Relaxed structures from a DFT study of gaseous SiBrI2; name: bromodiiodosilyl radical

They can include metastable forms and fragments. An ion may have rearranged or come apart. Learned potentials proposed many of the starting structures.

The neutral form of SiBrI2 (1 Br, 2 I and 1 Si atoms, doublet), relaxed in ωB97X-D3(BJ):
4
pbc="F F F"
Si -0.471 -0.051 -0.328
Br 1.079 -1.238 -1.359
I 0.24 2.248 -0.186
I -0.848 -0.959 1.874

The cation of SiBrI2 (1 Br, 2 I and 1 Si atoms, charge +1, singlet), relaxed in ωB97X-D3(BJ):
4
pbc="F F F"
Si 0.01 -0.031 0.003
Br 0.652 -2.033 0.241
I 1.041 1.632 1.228
I -1.703 0.432 -1.473

The anion of SiBrI2 (1 Br, 2 I and 1 Si atoms, charge -1, singlet), relaxed in ωB97X-D3(BJ):
4
pbc="F F F"
Si -0.681 -0.168 -0.608
Br 1.402 -1.14 -1.071
I 0.149 2.225 -0.165
I -0.869 -0.917 1.844
